Relaxed structures: Fd-3m Fe3O4(111) on Fm-3m Au(111)

1 cell of Fe3O4(111) on 4 of Au(111), with [01-1] along [10-1]; the film is strained by −1.3% and −1.3% in the plane and +1.4% along its normal. The learned potential PET-MAD placed the film on the substrate, for up to three pairs of terminations. DFT then relaxed up to 6 Å on each side of the interface, with the rest of the substrate held and the rest of the film rigid, and the same atoms of each slab alone.

The interface (20 Au, 18 Fe and 24 O atoms), relaxed in r2SCAN+rVV10:
62
Lattice="5.8147 0 0 -2.9074 5.0357 0 0 0 40.32" pbc="T T F"
Au 0.001 1.676 7.424
Au 2.909 1.676 7.424
Au -1.452 4.194 7.424
Au 1.455 4.194 7.424
Au 1.454 2.514 9.852
Au 4.361 2.514 9.852
Au 0 5.032 9.852
Au 2.908 5.032 9.852
Au 1.454 0.839 12.223
Au 4.361 0.839 12.223
Au 0 3.357 12.223
Au 2.907 3.357 12.223
Au 0.009 1.673 14.552
Au 2.917 1.669 14.575
Au -1.44 4.192 14.574
Au 1.457 4.194 14.579
Au 0.02 0.021 16.956
Au -1.407 2.489 16.971
Au 1.445 2.487 16.959
Au 0.017 5.024 17.025
Fe 2.931 3.347 18.931
Fe 0.01 1.678 19.331
O 4.34 2.535 20.134
O 1.511 2.552 20.1
O 2.911 4.975 20.098
O 0.015 5.032 20.275
Fe 2.909 1.659 21.247
Fe -1.432 4.212 21.247
Fe 1.428 4.216 21.304
O 2.905 3.364 22.41
O 1.525 0.803 22.522
O 4.308 0.831 22.509
O -0.015 3.415 22.509
Fe 0.01 1.678 23.151
Fe 0.015 5.032 23.716
Fe 2.922 3.353 24.29
O 2.916 1.615 24.978
O 0.008 1.679 25.024
O -1.391 4.228 24.978
O 1.407 4.228 24.978
Fe 1.462 0.839 26.174
Fe 4.369 0.839 26.174
Fe 0.008 3.357 26.174
O 2.916 0 27.325
O 0.008 0.064 27.371
O -1.391 2.486 27.371
O 1.407 2.486 27.371
Fe 2.916 3.357 28.003
Fe 0.008 1.679 28.613
Fe 2.916 0 29.223
O 1.407 0.871 29.856
O 4.424 0.871 29.856
O 0.008 3.294 29.856
O 2.916 3.357 29.902
Fe 0.008 0 31.052
Fe -1.445 2.518 31.052
Fe 1.462 2.518 31.052
O 0.008 1.679 32.202
O 2.916 1.742 32.248
O -1.5 4.165 32.248
O 1.517 4.165 32.248
Fe 2.916 0 32.881

The strained slab of Fd-3m Fe3O4(111) alone (18 Fe and 24 O atoms), relaxed in r2SCAN+rVV10:
42
Lattice="5.8147 0 0 -2.9074 5.0357 0 0 0 28" pbc="T T F"
Fe 2.899 3.359 7.225
Fe -0.005 1.682 7.7
O 1.503 2.557 8.156
O 4.301 2.557 8.157
O 2.902 4.973 8.153
O 2.907 0.007 8.42
Fe 2.901 1.656 9.418
Fe -1.436 4.215 9.408
Fe 1.418 4.218 9.433
O 2.901 3.362 10.528
O 1.497 0.813 10.655
O 4.313 0.823 10.653
O -0.011 3.413 10.653
Fe -0.001 1.683 11.292
Fe 2.908 0.005 11.825
Fe 2.909 3.36 12.422
O 2.906 1.619 13.108
O -1.4 4.232 13.108
O 1.397 4.232 13.108
O -0.002 1.682 13.155
Fe 1.452 0.843 14.305
Fe 4.359 0.843 14.305
Fe -0.002 3.361 14.305
O 2.906 0.004 15.455
O -0.002 0.067 15.501
O -1.4 2.49 15.501
O 1.397 2.49 15.501
Fe 2.906 3.361 16.134
Fe -0.002 1.682 16.744
Fe 2.906 0.004 17.353
O 1.397 0.875 17.986
O 4.414 0.875 17.986
O -0.002 3.297 17.986
O 2.906 3.361 18.032
Fe -0.002 0.004 19.182
Fe -1.455 2.522 19.182
Fe 1.452 2.522 19.182
O -0.002 1.682 20.332
O 2.906 1.746 20.378
O -1.51 4.168 20.378
O 1.507 4.168 20.378
Fe 2.906 0.004 21.011
